Relaxed surfaces of AgAl (P-6m2)

Miller indices refer to the conventional cell with roughly a = 2.9 Å, c = 4.4 Å. A slab's termination, or an adsorbate's site, needn't be the most stable one. Unless it was free, the lattice is the bulk crystal's, which may come from another functional.

A (10-10) slab (3 Ag and 3 Al atoms), relaxed in r2SCAN with the first 2 atoms held:
6
Lattice="2.9256 0 0 0 4.4282 0 0 0 20.3118" pbc="T T F"
Ag 1.463 0 9.734
Al 0 2.214 10.578
Ag 0 0 7.287
Al 1.463 2.214 7.89
Ag 0 0 12.462
Al 1.463 2.214 12.99

A (10-10) slab (3 Ag and 3 Al atoms), relaxed in r2SCAN with the first 3 atoms held:
6
Lattice="2.9256 0 0 0 4.4282 0 0 0 20.3118" pbc="T T F"
Ag 0 0 6.037
Al 1.463 2.214 6.64
Ag 1.463 0 8.484
Al 0 2.214 9.093
Ag 0 0 11.163
Al 1.463 2.214 11.525

A (10-10) slab (3 Ag and 3 Al atoms), relaxed in r2SCAN with the first 3 atoms held:
6
Lattice="2.9256 0 0 0 4.4282 0 0 0 20.3118" pbc="T T F"
Al 1.463 2.214 6.072
Ag 0 0 6.6
Al 0 2.214 8.484
Ag 1.463 0 9.113
Al 1.463 2.214 11.082
Ag 0 0 11.594

A (10-10) slab with S added as an adsorbate (6 Ag, 6 Al and 1 S atoms), relaxed in r2SCAN with the first 6 atoms held:
13
Lattice="2.9256 4.4282 0 -2.9256 4.4282 0 0 0 20.3118" pbc="T T F"
Ag 0 0 6.037
Ag 0 4.428 6.037
Al -1.463 2.214 6.64
Al 1.463 2.214 6.64
Ag -1.463 4.428 8.484
Ag 1.463 4.428 8.484
Al -0.001 2.218 9.086
Al 0 6.651 9.288
Ag 0.001 4.403 10.939
Ag 0.001 0.074 11.07
Al -1.396 2.217 11.79
Al 1.397 2.216 11.791
S 0 7.134 13.361

A (10-10) slab with S added as an adsorbate (6 Ag, 6 Al and 1 S atoms), relaxed in r2SCAN with the first 6 atoms held:
13
Lattice="2.9256 4.4282 0 -2.9256 4.4282 0 0 0 20.3118" pbc="T T F"
Al -1.463 2.214 6.072
Al 1.463 2.214 6.072
Ag 0 0 6.6
Ag 0 4.428 6.6
Al 0 2.214 8.484
Al 0 6.642 8.484
Ag -1.463 4.428 9.131
Ag 1.463 4.428 9.131
Al -1.366 6.642 11.057
Al 1.366 6.642 11.057
Ag 0 4.501 11.591
Ag 0 8.784 11.591
S 0 2.214 12.785

A (10-10) slab (4 Ag and 4 Al atoms), relaxed in r2SCAN with the first 4 atoms held:
8
Lattice="2.9256 0 0 0 4.4282 0 0 0 22.8455" pbc="T T F"
Ag 1.463 0 9.734
Al 0 2.214 10.578
Ag 0 0 12.267
Al 1.463 2.214 13.112
Ag 0 0 7.304
Al 1.463 2.214 7.884
Ag 1.463 0 14.935
Al 0 2.214 15.531

A (10-10) slab (4 Ag and 4 Al atoms), relaxed in r2SCAN with the first 4 atoms held:
8
Lattice="2.9256 0 0 0 4.4282 0 0 0 22.8455" pbc="T T F"
Ag 0 0 6.054
Al 1.463 2.214 6.634
Ag 1.463 0 8.484
Al 0 2.214 9.328
Ag 0 0 11.071
Al 1.463 2.214 11.767
Ag 1.463 0 13.684
Al 0 2.214 14.21

A (10-10) slab (4 Ag and 4 Al atoms), relaxed in r2SCAN with the first 4 atoms held:
8
Lattice="2.9256 0 0 0 4.4282 0 0 0 22.8455" pbc="T T F"
Al 0 2.214 6.064
Ag 1.463 0 6.66
Al 1.463 2.214 8.484
Ag 0 0 9.328
Al 0 2.214 11.094
Ag 1.463 0 11.774
Al 1.463 2.214 13.706
Ag 0 0 14.232

A (10-10) slab with H2O added as an adsorbate (16 Ag, 16 Al, 2 H and 1 O atoms), relaxed in r2SCAN with the first 16 atoms held:
35
Lattice="5.8512 4.4282 0 -5.8512 4.4282 0 0 0 22.8455" pbc="T T F"
Ag 0 0 6.054
Ag -2.926 4.428 6.054
Ag 0 4.428 6.054
Ag 2.926 4.428 6.054
Al -1.463 2.214 6.634
Al 1.463 2.214 6.634
Al -1.463 6.642 6.634
Al 1.463 6.642 6.634
Ag -4.388 4.428 8.484
Ag -1.463 4.428 8.484
Ag 1.463 4.428 8.484
Ag 4.388 4.428 8.484
Al -2.926 2.214 9.328
Al 0 2.214 9.328
Al 2.926 2.214 9.328
Al 0 6.642 9.328
Ag -0.004 0.006 11.105
Ag -2.926 4.441 11.073
Ag 0.004 4.434 11.105
Ag 2.926 4.424 11.086
Al -1.468 2.223 11.798
Al 1.461 2.226 11.811
Al -1.461 6.654 11.811
Al 1.468 6.651 11.798
Ag 1.479 4.441 13.743
Ag 4.372 4.441 13.743
Ag -4.381 4.5 13.701
Ag -1.47 4.5 13.701
Al -0.041 2.259 14.226
Al 0.041 6.687 14.226
Al -2.926 2.264 14.25
Al 2.926 2.273 14.394
O -2.926 6.304 16.399
H -3.699 5.732 16.536
H -2.152 5.732 16.536

A (10-10) slab with H2O added as an adsorbate (16 Ag, 16 Al, 2 H and 1 O atoms), relaxed in r2SCAN with the first 16 atoms held:
35
Lattice="5.8512 4.4282 0 -5.8512 4.4282 0 0 0 22.8455" pbc="T T F"
Al -2.926 2.214 6.064
Al 0 2.214 6.064
Al 2.926 2.214 6.064
Al 0 6.642 6.064
Ag -4.388 4.428 6.66
Ag -1.463 4.428 6.66
Ag 1.463 4.428 6.66
Ag 4.388 4.428 6.66
Al -1.463 2.214 8.484
Al 1.463 2.214 8.484
Al -1.463 6.642 8.484
Al 1.463 6.642 8.484
Ag 0 0 9.328
Ag -2.926 4.428 9.328
Ag 0 4.428 9.328
Ag 2.926 4.428 9.328
Al -2.897 2.215 11.132
Al -0.03 2.215 11.141
Al 2.915 2.215 11.128
Al 0.007 6.643 11.136
Ag -4.387 4.427 11.809
Ag -1.465 4.438 11.772
Ag 1.465 4.432 11.809
Ag 4.386 4.42 11.771
Al -1.465 6.644 13.724
Al 1.436 2.216 13.766
Al 1.486 6.644 13.787
Ag -2.913 4.425 14.272
Ag -0.017 4.424 14.254
Ag 2.939 4.435 14.273
Ag 5.834 4.437 14.255
Al -1.474 2.216 14.647
O -1.256 2.224 16.699
H -0.71 1.458 16.93
H -0.738 3.012 16.925

A (10-10) slab with NH3 added as an adsorbate (16 Ag, 16 Al, 3 H and 1 N atoms), relaxed in r2SCAN with the first 16 atoms held:
36
Lattice="5.8512 4.4282 0 -5.8512 4.4282 0 0 0 22.8455" pbc="T T F"
Ag 0 0 6.054
Ag -2.926 4.428 6.054
Ag 0 4.428 6.054
Ag 2.926 4.428 6.054
Al -1.463 2.214 6.634
Al 1.463 2.214 6.634
Al -1.463 6.642 6.634
Al 1.463 6.642 6.634
Ag -4.388 4.428 8.484
Ag -1.463 4.428 8.484
Ag 1.463 4.428 8.484
Ag 4.388 4.428 8.484
Al -2.926 2.214 9.328
Al 0 2.214 9.328
Al 2.926 2.214 9.328
Al 0 6.642 9.328
Ag 0 0.009 11.071
Ag -2.925 4.428 11.11
Ag 0 4.419 11.077
Ag 2.924 4.428 11.11
Al -1.464 2.213 11.819
Al 1.463 2.213 11.82
Al -1.458 6.642 11.803
Al 1.456 6.642 11.803
Ag -1.448 4.39 13.729
Ag 1.447 4.389 13.73
Ag -4.405 4.463 13.72
Ag 4.403 4.463 13.72
Al -2.875 6.642 14.229
Al 2.873 6.642 14.226
Al 0 6.641 14.262
Al 0 2.21 14.417
N -0.011 2.194 16.48
H -0.835 1.704 16.819
H 0.816 1.722 16.833
H -0.025 3.144 16.839

A (10-10) slab with NH3 added as an adsorbate (16 Ag, 16 Al, 3 H and 1 N atoms), relaxed in r2SCAN with the first 16 atoms held:
36
Lattice="5.8512 4.4282 0 -5.8512 4.4282 0 0 0 22.8455" pbc="T T F"
Al -2.926 2.214 6.064
Al 0 2.214 6.064
Al 2.926 2.214 6.064
Al 0 6.642 6.064
Ag -4.388 4.428 6.66
Ag -1.463 4.428 6.66
Ag 1.463 4.428 6.66
Ag 4.388 4.428 6.66
Al -1.463 2.214 8.484
Al 1.463 2.214 8.484
Al -1.463 6.642 8.484
Al 1.463 6.642 8.484
Ag 0 0 9.328
Ag -2.926 4.428 9.328
Ag 0 4.428 9.328
Ag 2.926 4.428 9.328
Al -2.895 2.213 11.133
Al -0.031 2.213 11.133
Al 2.914 2.213 11.132
Al 0.01 6.642 11.132
Ag -4.39 4.427 11.808
Ag -1.464 4.439 11.771
Ag 1.462 4.428 11.808
Ag 4.387 4.415 11.774
Al -1.464 6.638 13.72
Al 1.426 2.208 13.791
Al 1.495 6.636 13.791
Ag -2.912 4.419 14.262
Ag -0.019 4.419 14.261
Ag 2.937 4.425 14.265
Ag 5.835 4.426 14.265
Al -1.466 2.205 14.699
N -1.451 2.22 16.79
H -0.574 2.612 17.12
H -2.209 2.798 17.141
H -1.552 1.283 17.168
